Relaxed surfaces of BN4Zr5 (C2/m)

Miller indices refer to the conventional cell with roughly a = 10.9 Å, b = 3.3 Å, c = 8.0 Å, beta = 119.5°. A slab's termination, or an adsorbate's site, needn't be the most stable one. Unless it was free, the lattice is the bulk crystal's, which may come from another functional.

A (31-2) slab (5 B, 20 N and 25 Zr atoms), relaxed in r2SCAN:
50
Lattice="7.3397 0 0 -0.0155 7.3727 0 0 0 24.3479" pbc="T T F"
B 2.947 5.912 7.396
N 5.851 4.384 7.53
N 7.334 0.077 7.569
N 4.442 1.477 7.596
N 1.447 2.926 7.556
Zr 3.665 3.668 7.626
Zr 0.696 5.15 7.567
Zr 2.207 0.759 7.669
Zr 6.609 2.21 7.69
Zr 5.161 6.65 7.661
N 6.589 2.198 9.828
N 3.657 3.647 9.782
B 0.731 5.168 9.815
N 5.134 6.695 9.832
N 2.223 0.752 9.854
Zr 4.392 1.479 9.884
Zr 1.443 2.976 9.877
Zr 5.851 4.452 9.865
Zr 2.942 5.878 9.866
Zr 0.026 7.354 9.897
N 0.019 0.031 12.183
Zr 2.205 0.749 12.174
N 4.391 1.466 12.165
Zr 6.579 2.234 12.16
N 1.451 2.897 12.174
Zr 3.629 3.718 12.158
B 5.867 4.435 12.174
Zr 0.765 5.152 12.19
N 2.944 5.973 12.174
Zr 5.155 6.636 12.187
Zr 0.017 0.018 14.464
N 2.187 0.746 14.494
Zr 4.369 1.516 14.45
N 6.6 2.175 14.516
Zr 1.452 2.992 14.482
B 3.663 3.702 14.533
Zr 5.883 4.418 14.483
Zr 2.951 5.894 14.471
N 5.145 6.672 14.52
N 0.737 5.223 14.566
Zr 2.203 0.738 16.679
Zr 6.573 2.22 16.687
Zr 0.729 5.202 16.722
Zr 5.125 6.66 16.658
N 7.307 0.021 16.752
N 4.416 1.421 16.779
Zr 3.698 3.72 16.781
N 5.883 4.487 16.818
N 2.947 5.944 16.791
B 1.447 2.958 16.952

A (101) slab (5 B, 20 N and 25 Zr atoms), relaxed in r2SCAN:
50
Lattice="3.2804 0 0 0 16.416 0 0 0 24.4383" pbc="T T F"
B 0 6.586 7.434
N 0 3.195 7.573
Zr 1.64 8.303 7.617
N 0 9.997 7.591
N 0 13.167 7.582
N 0 16.367 7.597
Zr 1.64 1.612 7.673
Zr 1.64 4.848 7.661
Zr 1.64 11.555 7.712
Zr 1.64 14.784 7.737
Zr 0 6.598 9.833
N 1.64 8.241 9.827
N 1.64 11.483 9.846
N 1.64 14.751 9.85
B 1.64 1.648 9.906
Zr 0 3.314 9.924
N 1.64 4.977 9.881
Zr 0 9.849 9.905
Zr 0 13.124 9.944
Zr 0 0.001 9.989
Zr 1.64 1.707 12.245
Zr 1.64 4.938 12.219
N 0 6.548 12.165
Zr 1.64 8.169 12.193
N 0 9.805 12.155
Zr 1.64 11.476 12.208
B 0 13.146 12.219
Zr 1.64 14.817 12.23
N 0 0.072 12.284
N 0 3.328 12.274
Zr 0 9.875 14.449
Zr 0 0.028 14.533
Zr 0 6.563 14.515
B 1.64 8.228 14.533
Zr 0 13.168 14.494
N 1.64 1.636 14.612
Zr 0 3.278 14.606
N 1.64 4.9 14.557
N 1.64 11.541 14.589
N 1.64 14.809 14.592
Zr 1.64 11.508 16.702
Zr 1.64 14.738 16.727
Zr 1.64 1.573 16.821
Zr 1.64 5.029 16.778
Zr 1.64 8.264 16.766
N 0 9.925 16.841
N 0 16.296 16.848
N 0 6.682 16.866
N 0 13.125 16.856
B 0 3.29 17.004

A (51-4) slab (7 B, 28 N and 35 Zr atoms), relaxed in r2SCAN:
70
Lattice="8.7109 0 0 -3.6931 9.1256 0 0 0 25.7773" pbc="T T F"
Zr 4.108 6.36 7.509
N 1.539 1.617 7.753
Zr 3.18 2.869 7.94
B 5.066 4.404 7.99
N -2.923 7.488 8.009
Zr -1.304 8.905 8.295
N 4.374 1.221 8.49
Zr -1.793 5.716 8.684
N -0.01 7.103 8.846
Zr 6.233 2.544 8.948
Zr 1.841 8.526 9.122
N -0.618 3.877 9.19
N 7.465 0.729 9.483
Zr 1.198 5.299 9.451
Zr 0.571 2.069 9.558
B 3.16 6.604 9.558
N 2.499 3.363 9.932
Zr 4.932 8.015 10.039
N 1.85 0.153 10.307
Zr 4.355 4.738 10.381
Zr 3.742 1.54 10.72
N -2.427 6.058 10.706
N 5.665 2.895 10.996
Zr -0.576 7.454 11.079
B 1.299 8.787 11.287
Zr -1.192 4.204 11.41
N 0.628 5.566 11.536
Zr 6.853 1.009 11.667
N 0.017 2.371 11.868
Zr 2.54 6.909 11.937
Zr 1.908 3.744 12.218
N 4.428 8.283 12.244
Zr 1.251 0.545 12.567
N 3.829 5.08 12.568
B 3.139 1.865 12.889
Zr 5.648 6.428 12.889
Zr 5.027 3.185 13.211
N -1.245 7.776 13.209
N -1.844 4.573 13.533
Zr 0.676 9.112 13.559
Zr 0.044 5.947 13.84
N 6.26 1.359 13.909
Zr -0.576 2.721 14.11
N 1.956 7.289 14.241
Zr 3.776 8.652 14.367
B 1.286 4.069 14.49
Zr 3.16 5.402 14.698
N 0.612 0.835 14.782
Zr 2.535 2.19 15.058
N 5.012 6.797 15.071
Zr -1.771 8.117 15.396
N 4.428 3.577 15.471
Zr 6.364 4.841 15.738
N 3.778 0.367 15.845
Zr 5.706 1.662 16.219
B -0.575 6.252 16.219
N -1.188 3.002 16.295
Zr 1.386 7.557 16.326
N 3.203 8.979 16.588
Zr 0.744 4.33 16.655
Zr 0.045 1.186 16.829
N 2.594 5.753 16.931
Zr 4.377 7.14 17.093
N 1.904 2.509 17.288
Zr 3.888 3.951 17.483
Zr 3.097 0.861 17.838
N 5.508 5.368 17.768
B -2.482 8.451 17.788
N 4.738 2.114 18.024
Zr -1.524 6.496 18.268

A (51-3) slab (6 B, 24 N and 30 Zr atoms), relaxed in r2SCAN with the first 23 atoms held:
60
Lattice="7.3727 0 0 -0.7144 9.8186 0 0 0 25.2923" pbc="T T F"
N 0.03 2.178 10.683
Zr 5.152 1.457 10.853
N 2.894 0.769 10.969
Zr 0.744 0.05 11.178
N 5.252 9.15 11.387
Zr 2.994 8.462 11.502
N 0.744 7.74 11.673
Zr 5.909 6.993 11.901
B 3.708 6.303 12.045
Zr 1.508 5.612 12.189
N 6.673 4.865 12.417
Zr 4.422 4.144 12.588
N 2.165 3.456 12.704
Zr 0.014 2.737 12.913
N 5.237 2.018 13.121
Zr 2.979 1.33 13.237
N 0.729 0.608 13.408
Zr 5.179 9.68 13.636
B 2.979 8.99 13.78
Zr 0.778 8.299 13.924
N 5.943 7.552 14.152
Zr 3.692 6.83 14.323
N 1.435 6.142 14.439
N 3.439 4.946 7.631
Zr 1.54 4.222 7.867
Zr 4.562 3.168 8.041
N 6.751 3.614 8.031
N 2.167 2.319 8.289
B 5.163 0.873 8.466
Zr 0.006 1.58 8.589
Zr 2.96 0.248 8.856
N 0.028 9.279 8.98
N 2.933 7.962 9.266
Zr 5.162 8.61 9.25
Zr 3.704 5.813 9.589
Zr 0.749 7.301 9.573
N 5.99 6.536 9.666
N 1.475 5.035 9.871
Zr 6.62 4.405 10.089
B 4.46 3.627 10.257
Zr 2.258 2.916 10.547
Zr 6.638 5.406 14.592
N 4.482 4.707 14.855
Zr 2.247 3.995 14.96
N 0 3.293 15.186
Zr 5.202 2.474 15.397
Zr 0.744 1.04 15.631
B 2.969 1.858 15.684
N 5.963 0.364 15.818
Zr 3 9.443 16.017
Zr 5.931 8.06 16.232
N 0.698 8.789 16.165
Zr 1.501 6.692 16.564
N 3.743 7.428 16.576
N 6.682 5.984 16.841
Zr 4.44 5.337 16.926
Zr -0.102 3.968 17.26
B 2.224 4.588 17.409
N 5.154 3.329 17.5
Zr 3.204 2.613 17.807

A (201) slab (8 B, 32 N and 40 Zr atoms), relaxed in r2SCAN with the first 30 atoms held:
80
Lattice="6.5609 0 0 1.6402 11.7287 0 0 0 28.0552" pbc="T T F"
Zr 3.28 8.751 11.728
Zr 6.561 8.751 11.728
N 1.64 7.104 11.979
N 4.921 7.104 11.979
Zr 3.28 5.524 12.378
Zr 6.561 5.524 12.378
N 1.64 3.911 12.671
N 4.921 3.911 12.671
Zr 3.28 2.335 13.003
Zr 6.561 2.335 13.003
N 1.64 0.758 13.336
N 4.921 0.758 13.336
Zr 1.64 10.873 13.629
Zr 4.921 10.873 13.629
N 3.28 9.293 14.028
N 6.561 9.293 14.028
Zr 1.64 7.647 14.279
Zr 4.921 7.647 14.279
B 3.28 6.019 14.635
B 6.561 6.019 14.635
Zr 1.64 4.391 14.992
Zr 4.921 4.391 14.992
N 3.28 2.745 15.243
N 6.561 2.745 15.243
Zr 1.64 1.165 15.642
Zr 4.921 1.165 15.642
N 1.64 11.28 15.935
N 4.921 11.28 15.935
Zr 3.28 9.704 16.267
Zr 6.561 9.704 16.267
N 1.641 5.995 7.677
Zr 3.213 4.64 7.854
Zr 6.628 4.639 7.858
B 4.92 2.994 8.044
B 1.641 2.991 8.055
Zr 3.281 1.324 8.592
Zr 6.559 1.328 8.582
N 3.28 11.448 8.754
N 6.563 11.458 8.775
Zr 1.642 9.939 9.17
Zr 4.919 9.927 9.172
N 3.304 8.315 9.456
N 6.537 8.312 9.455
Zr 1.641 6.761 9.586
Zr 4.921 6.785 9.804
N 3.269 5.119 10.047
N 6.572 5.118 10.045
Zr 4.921 3.507 10.333
Zr 1.641 3.488 10.399
N 3.284 1.912 10.735
N 6.557 1.911 10.732
Zr 1.638 0.283 11.071
Zr 4.923 0.291 11.07
B 1.64 10.37 11.368
B 4.921 10.372 11.366
N 1.638 8.121 16.621
N 4.923 8.127 16.635
Zr 3.279 6.505 16.862
Zr 6.563 6.498 16.87
N 1.64 4.921 17.273
N 4.921 4.918 17.268
Zr 6.562 3.249 17.502
Zr 3.281 3.255 17.519
B 1.644 1.621 17.965
B 4.917 1.621 17.965
Zr 4.921 11.659 18.204
N 3.285 10.016 18.517
N 6.559 10.015 18.522
Zr 0 0 18.56
Zr 1.64 8.474 18.734
Zr 4.922 8.471 18.75
N 3.282 6.954 19.191
N 6.558 6.959 19.188
Zr 1.664 5.357 19.348
Zr 4.898 5.357 19.343
N 6.561 3.829 19.803
N 3.28 3.865 19.853
Zr 1.555 2.293 20.132
Zr 5.007 2.293 20.133
N 6.56 0.952 20.447

A (51-3) slab (6 B, 24 N and 30 Zr atoms), relaxed in r2SCAN with the first 23 atoms held:
60
Lattice="7.3727 0 0 -0.7144 9.8186 0 0 0 25.1997" pbc="T T F"
Zr 0 7.66 10.645
N 5.115 6.971 10.761
Zr 2.964 6.253 10.969
N 0.814 5.534 11.178
Zr 5.929 4.846 11.294
N 3.679 4.124 11.465
Zr 1.47 3.378 11.693
B 6.643 2.687 11.837
Zr 4.443 1.996 11.981
N 2.235 1.249 12.209
Zr -0.016 0.528 12.38
N 4.385 9.658 12.496
Zr 2.234 8.94 12.704
N 0.084 8.221 12.913
Zr 5.199 7.533 13.029
N 2.949 6.811 13.2
Zr 0.741 6.064 13.427
B 5.913 5.374 13.571
Zr 3.713 4.683 13.716
N 1.505 3.936 13.943
Zr 6.627 3.215 14.114
N 4.369 2.527 14.23
Zr 2.219 1.808 14.439
Zr 4.293 0.616 7.669
N 1.626 9.815 7.802
Zr -0.588 9.231 7.855
N 4.398 8.575 8.021
B 0.015 7.095 8.259
Zr 2.251 7.759 8.393
N 2.967 5.649 8.743
Zr 5.166 6.441 8.655
Zr 0.739 4.998 9.036
N 5.886 4.335 9.059
Zr 3.698 3.686 9.328
Zr 6.651 2.261 9.541
N 1.527 2.907 9.461
N 4.379 1.411 9.65
Zr 2.16 0.786 9.936
B 0.004 0.009 10.021
Zr 4.474 9.129 10.316
N 2.24 8.375 10.485
Zr 5.185 0.396 14.728
N 0.057 1.098 14.668
N 2.224 9.489 15.019
Zr 0.035 8.693 15.224
B 5.2 8.054 15.407
N 0.781 6.551 15.601
Zr 2.986 7.312 15.714
Zr 5.941 5.83 15.787
N 3.639 5.152 15.95
Zr 1.485 4.462 16.018
N 6.678 3.806 16.347
Zr 4.407 3.066 16.375
N 2.23 2.42 16.621
Zr 0.04 1.679 16.741
Zr 2.911 0.172 17.141
B 5.175 1.032 17.126
N 0 9.539 17.25
N 3.155 8.206 17.57
Zr 5.193 8.779 17.567

A (201) slab (4 B, 16 N and 20 Zr atoms), relaxed in r2SCAN with the first 14 atoms held:
40
Lattice="3.2804 0 0 1.6402 11.7287 0 0 0 27.8037" pbc="T T F"
N 3.28 11.464 11.728
Zr 1.64 9.884 12.127
N 3.28 8.27 12.42
Zr 1.64 6.694 12.752
N 3.28 5.118 13.084
Zr 1.64 3.504 13.377
N 3.28 1.924 13.776
Zr 1.64 0.278 14.028
B 1.64 10.379 14.384
Zr 3.28 8.751 14.74
N 1.64 7.104 14.992
Zr 3.28 5.524 15.391
N 1.64 3.911 15.684
Zr 3.28 2.335 16.016
Zr 1.64 8.971 7.645
B 3.28 7.394 7.799
Zr 1.64 5.7 8.349
N 3.28 4.1 8.523
Zr 1.64 2.573 8.927
N 3.28 0.929 9.193
Zr 3.28 11.161 9.536
N 1.64 9.487 9.803
Zr 3.28 7.873 10.127
N 1.64 6.269 10.489
Zr 3.28 4.648 10.825
B 1.64 3.003 11.118
Zr 3.28 1.394 11.516
N 1.64 0.758 16.385
Zr 1.64 10.849 16.625
N 3.28 9.273 17.025
Zr 1.64 7.633 17.266
B 3.28 5.987 17.683
N 3.28 2.63 18.249
Zr 1.64 4.354 18.236
Zr 1.64 1.101 18.494
N 1.64 11.311 18.937
Zr 3.28 9.692 19.11
N 1.64 8.257 19.55
Zr 3.279 6.51 19.914
N 1.639 5.261 20.102
